Relaxed structures: NaGaAs

Shear strain was applied to NaGaAs between [001] and [010]. The strain is the decrease of the right angle between them, in hundredths of a radian. Indices refer to the conventional cell of the ordered crystal (C2/m). Only the atoms relaxed in the strained cells.

NaGaAs (C2/m), relaxed in PBEsol (GPAW):
{"group": "C2/m", "cell": {"a": 9.736, "b": 4.007, "c": 7.242, "beta": 99.69}, "sites": [["As", "4i", 0.1769, 0, 0.7653], ["Ga", "4i", 0.1179, 0.5, 0.9515], ["Na", "4i", 0.1255, 0, 0.3422]]}

NaGaAs (C2/m), relaxed in rVV10 (our DFT code):
{"group": "C2/m", "cell": {"a": 9.822, "b": 4.088, "c": 7.343, "beta": 99.38}, "sites": [["As", "4i", 0.1771, 0, 0.7631], ["Ga", "4i", 0.117, 0.5, 0.948], ["Na", "4i", 0.1262, 0, 0.3462]]}

NaGaAs (C2/m), relaxed in MS0 (VASP):
{"group": "C2/m", "cell": {"a": 9.706, "b": 4.01, "c": 7.254, "beta": 99.35}, "sites": [["As", "4i", 0.1781, 0, 0.767], ["Ga", "4i", 0.1185, 0.5, 0.9502], ["Na", "4i", 0.1251, 0, 0.3485]]}

NaGaAs (C2/m), relaxed in M06-SX (VASP):
{"group": "C2/m", "cell": {"a": 9.793, "b": 3.961, "c": 7.222, "beta": 99.94}, "sites": [["As", "4i", 0.1772, 0, 0.7663], ["Ga", "4i", 0.1177, 0.5, 0.9519], ["Na", "4i", 0.1238, 0, 0.3376]]}

NaGaAs (C2/m), relaxed in PBEsol+D3 (SIESTA):
{"group": "C2/m", "cell": {"a": 9.659, "b": 3.984, "c": 7.18, "beta": 99.53}, "sites": [["As", "4i", 0.1773, 0, 0.7628], ["Ga", "4i", 0.1174, 0.5, 0.9507], ["Na", "4i", 0.1249, 0, 0.3462]]}

NaGaAs (C2/m), +1.12% shear strain between [001] and [010], relaxed in HSE06 (our DFT code):
{"group": "P-1", "cell": {"a": 4.011, "b": 5.275, "c": 7.281, "alpha": 98.71, "beta": 90.64, "gamma": 112.24}, "sites": [["As", "2i", 0.1731, 0.3546, 0.7682], ["Ga", "2i", 0.3833, 0.765, 0.0492], ["Na", "2i", 0.131, 0.2525, 0.3449]]}

NaGaAs (C2/m), +1.12% shear strain between [001] and [010], relaxed in PBEsol (GPAW):
{"group": "P-1", "cell": {"a": 4.007, "b": 5.261, "c": 7.242, "alpha": 98.71, "beta": 90.64, "gamma": 112.27}, "sites": [["As", "2i", 0.1725, 0.3539, 0.7653], ["Ga", "2i", 0.3829, 0.7642, 0.0485], ["Na", "2i", 0.1308, 0.251, 0.3423]]}

NaGaAs (C2/m), +1.12% shear strain between [001] and [010], relaxed in r2SCAN (our DFT code):
{"group": "P-1", "cell": {"a": 4.005, "b": 5.267, "c": 7.217, "alpha": 98.73, "beta": 90.64, "gamma": 112.24}, "sites": [["As", "2i", 0.1729, 0.3542, 0.7672], ["Ga", "2i", 0.3838, 0.766, 0.0494], ["Na", "2i", 0.1308, 0.2517, 0.3418]]}

NaGaAs (C2/m), +1.12% shear strain between [001] and [010], relaxed in rSCAN (GPAW):
{"group": "P-1", "cell": {"a": 4.013, "b": 5.268, "c": 7.242, "alpha": 98.68, "beta": 90.64, "gamma": 112.28}, "sites": [["As", "2i", 0.173, 0.3544, 0.7674], ["Ga", "2i", 0.3835, 0.7654, 0.0488], ["Na", "2i", 0.1309, 0.2522, 0.3427]]}

NaGaAs (C2/m), +1.12% shear strain between [001] and [010], relaxed in MS0 (VASP):
{"group": "P-1", "cell": {"a": 4.009, "b": 5.242, "c": 7.261, "alpha": 98.37, "beta": 90.64, "gamma": 112.38}, "sites": [["As", "2i", 0.1684, 0.356, 0.7673], ["Ga", "2i", 0.3892, 0.7629, 0.049], ["Na", "2i", 0.1337, 0.25, 0.3483]]}

NaGaAs (C2/m), +2.25% shear strain between [001] and [010], relaxed in HSE06 (our DFT code):
{"group": "P-1", "cell": {"a": 4.011, "b": 5.271, "c": 7.281, "alpha": 98.47, "beta": 91.29, "gamma": 112.14}, "sites": [["As", "2i", 0.1689, 0.3546, 0.7682], ["Ga", "2i", 0.3841, 0.765, 0.0492], ["Na", "2i", 0.1357, 0.2523, 0.345]]}

NaGaAs (C2/m), +2.25% shear strain between [001] and [010], relaxed in PBEsol (GPAW):
{"group": "P-1", "cell": {"a": 4.007, "b": 5.257, "c": 7.243, "alpha": 98.47, "beta": 91.29, "gamma": 112.18}, "sites": [["As", "2i", 0.1681, 0.3539, 0.7652], ["Ga", "2i", 0.3838, 0.7642, 0.0485], ["Na", "2i", 0.136, 0.2508, 0.3423]]}

NaGaAs (C2/m), +2.25% shear strain between [001] and [010], relaxed in r2SCAN (our DFT code):
{"group": "P-1", "cell": {"a": 4.006, "b": 5.264, "c": 7.217, "alpha": 98.48, "beta": 91.29, "gamma": 112.15}, "sites": [["As", "2i", 0.1687, 0.3542, 0.7672], ["Ga", "2i", 0.3846, 0.766, 0.0494], ["Na", "2i", 0.1356, 0.2516, 0.3418]]}

NaGaAs (C2/m), +2.25% shear strain between [001] and [010], relaxed in rSCAN (GPAW):
{"group": "P-1", "cell": {"a": 4.013, "b": 5.264, "c": 7.242, "alpha": 98.44, "beta": 91.29, "gamma": 112.19}, "sites": [["As", "2i", 0.1689, 0.3544, 0.7674], ["Ga", "2i", 0.3842, 0.7654, 0.0488], ["Na", "2i", 0.1357, 0.252, 0.3427]]}

NaGaAs (C2/m), +3.38% shear strain between [001] and [010], relaxed in HSE06 (our DFT code):
{"group": "P-1", "cell": {"a": 4.011, "b": 5.268, "c": 7.282, "alpha": 98.23, "beta": 91.94, "gamma": 112.05}, "sites": [["As", "2i", 0.1646, 0.3546, 0.7681], ["Ga", "2i", 0.3849, 0.765, 0.0492], ["Na", "2i", 0.1404, 0.252, 0.3451]]}

NaGaAs (C2/m), +3.38% shear strain between [001] and [010], relaxed in PBEsol (GPAW):
{"group": "P-1", "cell": {"a": 4.007, "b": 5.254, "c": 7.243, "alpha": 98.23, "beta": 91.94, "gamma": 112.09}, "sites": [["As", "2i", 0.1637, 0.354, 0.7651], ["Ga", "2i", 0.3846, 0.7641, 0.0485], ["Na", "2i", 0.1412, 0.2505, 0.3424]]}

NaGaAs (C2/m), +3.38% shear strain between [001] and [010], relaxed in r2SCAN (our DFT code):
{"group": "P-1", "cell": {"a": 4.006, "b": 5.26, "c": 7.218, "alpha": 98.24, "beta": 91.94, "gamma": 112.05}, "sites": [["As", "2i", 0.1645, 0.3543, 0.7671], ["Ga", "2i", 0.3854, 0.766, 0.0494], ["Na", "2i", 0.1405, 0.2512, 0.3419]]}

NaGaAs (C2/m), +3.38% shear strain between [001] and [010], relaxed in rVV10 (our DFT code):
{"group": "P-1", "cell": {"a": 4.089, "b": 5.309, "c": 7.344, "alpha": 97.92, "beta": 91.94, "gamma": 112.32}, "sites": [["As", "2i", 0.1644, 0.3543, 0.7629], ["Ga", "2i", 0.3857, 0.766, 0.052], ["Na", "2i", 0.1408, 0.2519, 0.3463]]}

NaGaAs (C2/m), +3.38% shear strain between [001] and [010], relaxed in rSCAN (GPAW):
{"group": "P-1", "cell": {"a": 4.013, "b": 5.261, "c": 7.243, "alpha": 98.2, "beta": 91.94, "gamma": 112.1}, "sites": [["As", "2i", 0.1646, 0.3545, 0.7673], ["Ga", "2i", 0.385, 0.7653, 0.0488], ["Na", "2i", 0.1405, 0.2517, 0.3428]]}

NaGaAs (C2/m), +3.38% shear strain between [001] and [010], relaxed in M06-SX (VASP):
{"group": "P-1", "cell": {"a": 3.962, "b": 5.271, "c": 7.224, "alpha": 98.49, "beta": 91.94, "gamma": 111.75}, "sites": [["As", "2i", 0.1635, 0.3544, 0.7661], ["Ga", "2i", 0.385, 0.7646, 0.0482], ["Na", "2i", 0.1416, 0.247, 0.3376]]}

NaGaAs (C2/m), +3.38% shear strain between [001] and [010], relaxed in PBEsol+D3 (SIESTA):
{"group": "P-1", "cell": {"a": 3.985, "b": 5.214, "c": 7.181, "alpha": 98.07, "beta": 91.94, "gamma": 112.14}, "sites": [["As", "2i", 0.1616, 0.3549, 0.7626], ["Ga", "2i", 0.387, 0.7653, 0.0494], ["Na", "2i", 0.1474, 0.249, 0.3466]]}
